Relaxed surfaces of FeMn2S3 (P63/mcm)

Miller indices refer to the conventional cell with roughly a = 6.2 Å, c = 6.0 Å. A slab's termination, or an adsorbate's site, needn't be the most stable one. Unless it was free, the lattice is the bulk crystal's, which may come from another functional.

A (10-10) slab (4 Fe, 8 Mn and 12 S atoms), relaxed in r2SCAN with the first 8 atoms held:
24
Lattice="5.9591 0 0 0 6.1592 0 0 0 23.2042" pbc="T T F"
Mn 0 0 10.696
Mn 2.98 0 10.696
S 4.469 2.073 10.73
S 1.49 4.086 10.73
S 1.49 1.066 12.474
Fe 0 3.08 12.474
Fe 2.98 3.08 12.474
S 4.469 5.093 12.474
S 4.469 1.701 6.981
S 1.49 4.458 6.981
Fe 0 0 7.512
Fe 2.98 0 7.511
Mn 0 3.08 8.771
Mn 2.98 3.08 8.766
S 1.49 1.128 8.963
S 4.469 5.031 8.963
S 4.469 1.957 14.156
S 1.49 4.202 14.156
Mn 0 0 14.518
Mn 2.98 0 14.519
Mn 0 3.08 15.665
Mn 2.98 3.08 15.665
S 1.49 1.268 16.191
S 4.469 4.891 16.191

A (11-21) slab (16 Fe, 32 Mn and 48 S atoms), relaxed in r2SCAN:
96
Lattice="8.5701 0 0 -3.8605 16.6998 0 0 0 25.2235" pbc="T T F"
Mn 4.158 1.266 7.793
Mn 4.391 12.31 7.789
Fe -0.014 6.825 7.942
S -1.759 8.205 8.034
S 2.374 2.642 8.128
S 4.578 5.326 8.229
S 2.669 13.752 8.166
S -3.671 16.506 8.157
S 0.559 10.998 8.252
Mn -0.027 2.198 8.608
S -0.194 4.724 8.63
S 1.945 7.582 8.635
Mn 4.4 7.765 8.613
S -2.176 13.108 8.635
Fe 0.253 13.315 8.649
S 0.034 15.801 8.602
S 6.112 2.05 8.669
Fe 2.252 5.129 8.723
S 4.158 10.222 8.693
Mn -1.898 10.643 8.693
Mn 2.519 16.232 8.669
Mn 1.96 0.52 9.742
Fe 4.284 3.393 9.658
Fe 2.367 11.702 9.667
Mn 6.406 6.103 9.806
Mn 0.214 9.078 9.844
Mn 4.609 14.635 9.773
S 4.722 7.604 11.044
S 0.571 13.17 11.036
S 0.278 2.022 11.053
S 2.507 4.818 11.073
S -1.647 10.352 11.094
S 2.796 15.992 11.083
Fe 6.341 1.77 11.239
Mn -0.02 4.562 11.241
Fe 4.426 10.114 11.216
Mn 0.248 15.713 11.228
Mn 2.159 7.297 11.27
Mn -1.938 12.934 11.252
S 3.844 1.523 11.353
S 6.048 4.213 11.419
S -0.348 7.078 11.447
S 4.104 12.592 11.385
S 1.971 9.846 11.455
S -2.25 15.42 11.475
Fe 8.421 0.146 12.627
Mn 2.073 2.88 12.587
Mn 4.284 5.695 12.636
Fe 6.506 8.429 12.597
Mn 0.153 11.273 12.646
Mn 2.344 14.001 12.577
S 4.746 9.855 13.749
S 6.705 1.497 13.777
S 0.309 4.362 13.804
S -1.608 12.683 13.839
S 0.525 15.429 13.768
S 2.513 7.052 13.871
Mn 4.198 1.278 13.954
Mn 6.376 4.013 13.982
Fe 0.015 6.805 13.985
Mn 2.249 9.562 13.995
Mn 4.434 12.341 13.971
Fe -1.93 15.161 14.007
S -0.3 9.283 14.14
S 4.143 14.923 14.129
S 1.635 0.971 14.179
S 3.85 3.757 14.15
S 6.079 6.553 14.171
S 1.926 12.105 14.187
Mn -0.049 2.472 15.418
Mn 2.282 16.196 15.379
Mn 4.397 8.055 15.482
Mn -2.113 10.64 15.45
Fe 2.073 5.182 15.566
Fe 0.129 13.573 15.556
Fe 4.105 3.446 16.5
Mn 4.394 14.632 16.53
S -1.662 15.052 16.53
Mn 1.957 0.81 16.611
S 4.412 0.993 16.589
S 6.551 3.851 16.594
Mn 6.384 6.377 16.615
S 0.245 6.525 16.554
Mn -0.023 9.042 16.555
S 2.462 9.474 16.621
Fe 2.244 11.96 16.574
S 4.672 12.167 16.588
S 1.778 3.249 16.995
S 1.937 14.277 16.972
S 3.983 5.933 17.095
S 6.167 8.769 17.066
S -0.173 11.523 17.057
S 8.116 0.37 17.189
Fe 6.37 1.75 17.282
Mn 2.199 7.309 17.43
Mn -1.895 12.965 17.435

A (11-20) slab (8 Fe, 16 Mn and 24 S atoms), relaxed in r2SCAN:
48
Lattice="5.9591 0 0 0 10.6681 0 0 0 25.6507" pbc="T T F"
S 1.49 0 7.171
S 1.491 3.599 7.199
S 1.491 7.069 7.199
Fe 0.16 5.334 8.217
Fe 2.82 5.334 8.219
Mn 0.117 1.776 8.256
Mn 2.863 1.776 8.256
Mn 0.117 8.892 8.256
Mn 2.863 8.892 8.256
S 4.47 0 9.127
S 4.47 3.58 9.065
S 4.47 7.088 9.065
S 1.49 1.745 10.341
S 1.49 5.334 10.322
S 1.49 8.923 10.341
Fe 2.998 0 11.266
Fe 5.94 0 11.266
Mn 3.003 3.572 11.272
Mn 5.936 3.572 11.273
Mn 3.003 7.096 11.272
Mn 5.936 7.096 11.273
S 4.469 1.742 12.268
S 4.47 5.334 12.323
S 4.469 8.926 12.268
S 1.49 0 13.327
S 1.49 3.592 13.382
S 1.49 7.076 13.382
Mn 0.023 1.762 14.378
Mn 2.957 1.762 14.378
Fe 0.019 5.334 14.385
Fe 2.961 5.334 14.385
Mn 0.023 8.906 14.378
Mn 2.957 8.906 14.378
S 4.469 0 15.329
S 4.469 3.589 15.309
S 4.469 7.079 15.309
S 1.489 5.334 16.524
S 1.49 1.754 16.585
S 1.49 8.914 16.585
Fe 3.139 0 17.432
Fe 5.799 0 17.434
Mn 3.096 3.558 17.395
Mn 5.842 3.558 17.395
Mn 3.096 7.11 17.395
Mn 5.842 7.11 17.395
S 4.469 1.735 18.452
S 4.469 5.334 18.48
S 4.469 8.933 18.452

A (21-31) slab (12 Fe, 24 Mn and 36 S atoms, net moment 1.4 μB), relaxed in r2SCAN with the first 29 atoms held:
72
Lattice="8.5701 0 0 -2.4963 11.9619 0 0 0 27.0116" pbc="T T F"
Mn 4.144 0.662 11.278
S 1.618 1.009 11.412
Fe 4.002 5.288 11.596
S 6.386 9.567 11.78
Mn 3.861 9.914 11.914
S 1.335 10.231 12.11
Mn 6.215 2.579 12.233
S -0.013 6.91 12.404
Fe 6.074 7.205 12.551
S 3.591 7.5 12.698
Mn 5.932 11.831 12.869
S 2.243 4.179 12.992
Mn -0.283 4.495 13.188
S 5.762 4.842 13.322
Fe -0.425 9.121 13.506
S 4.456 1.439 13.689
Mn 1.93 1.786 13.824
S 7.975 2.102 14.02
Mn 1.789 6.412 14.142
S 4.13 10.743 14.314
Fe 1.647 11.038 14.461
S -0.836 11.333 14.608
Mn 4.002 3.702 14.779
S 6.386 8.012 14.901
Mn 3.861 8.329 15.097
S 1.335 8.676 15.232
Fe 6.215 0.993 15.416
S 0.029 5.272 15.599
Mn 6.074 5.619 15.734
S 6.482 2.507 7.69
S 2.018 2.894 8.019
Mn 4.261 2.12 8.292
S 6.006 11.398 8.412
S 1.42 11.759 8.85
Mn 1.75 0.826 8.854
S -0.103 8.389 9.078
Fe 3.815 11.28 9.058
Mn 6.092 4.169 9.31
Fe 7.818 1.619 9.396
Mn 6.072 8.688 9.488
S 3.656 9.063 9.498
S 2.251 5.737 9.896
Mn -0.228 6.156 10.097
S 5.814 6.341 10.127
Fe 1.91 3.433 10.307
Mn -0.303 10.394 10.36
S 4.38 3.07 10.591
S -0.512 3.668 10.697
Mn 1.885 7.984 10.681
S 6.644 0.406 11.138
S 3.588 5.89 15.888
Mn 5.818 10.319 16.069
S 2.182 2.628 16.333
S 5.835 3.221 16.444
Mn -0.546 7.949 16.606
Fe -0.268 2.829 16.664
S 1.902 11.835 16.848
Mn 1.848 0.176 16.918
S 7.989 0.498 17.133
S 4.143 9.264 17.583
Mn 1.728 9.458 17.559
Mn 4.152 2.048 17.682
Fe 2.497 4.659 17.669
Fe 3.913 7.008 17.928
Mn -0.036 5.441 18.076
S -0.518 9.981 18.224
S 6.287 6.485 18.251
Fe 6.233 8.777 18.273
S 1.754 6.85 18.624
Mn 5.956 4.111 18.756
S -0.365 3.403 18.977
S 3.753 3.66 19.366
